Relaxed structures: P-3m1 SnSe2(0001) on Fm-3m ThO2(111)

1 cell of SnSe2(0001) on 1 of ThO2(111), with [2-1-10] along [10-1]; the film is strained by +3.1% and +3.1% in the plane and −2.9% along its normal. The learned potential PET-MAD placed the film on the substrate, for up to three pairs of terminations. DFT then relaxed up to 6 Å on each side of the interface, with the rest of the substrate held and the rest of the film rigid, and the same atoms of each slab alone.

The interface (12 O, 8 Se, 4 Sn and 6 Th atoms), relaxed in r2SCAN+rVV10:
30
Lattice="3.9524 0 0 -1.9762 3.4229 0 0 0 56" pbc="T T F"
O 3.948 0.001 7.367
Th 1.973 1.14 8.103
O -0.001 2.284 8.943
O 1.976 1.141 10.454
Th -0.002 2.282 11.272
O 0 0 12.088
O 0 2.282 13.702
Th 0 0 14.509
O 1.976 1.141 15.316
O 0 0 16.929
Th 1.976 1.141 17.736
O 0 2.282 18.543
O 1.976 1.141 20.159
Th 0 2.283 20.965
O 0 0 21.787
O 0 2.283 23.343
Th 0 0.001 24.162
O 1.977 1.142 24.923
Se 0.006 0.006 27.554
Sn 1.984 1.147 29.072
Se 0.008 2.288 30.603
Se 0.009 0.011 33.529
Sn 1.985 1.152 35.065
Se 0.008 2.294 36.602
Se 0.009 0.011 39.569
Sn 1.985 1.152 41.105
Se 0.008 2.294 42.642
Se 0.023 0.025 45.597
Sn 1.998 1.162 47.134
Se 0.019 2.305 48.664

The strained slab of P-3m1 SnSe2(0001) alone (8 Se and 4 Sn atoms), relaxed in r2SCAN+rVV10:
12
Lattice="3.9524 0 0 -1.9762 3.4229 0 0 0 34.56" pbc="T T F"
Se 0.005 0.01 6.719
Sn 1.982 1.153 8.243
Se 0.002 2.294 9.78
Se 0.006 0.021 12.706
Sn 1.982 1.161 14.242
Se 0.005 2.303 15.779
Se 0.006 0.021 18.747
Sn 1.982 1.161 20.282
Se 0.005 2.303 21.82
Se 0.02 0.034 24.774
Sn 1.995 1.171 26.311
Se 0.016 2.314 27.841
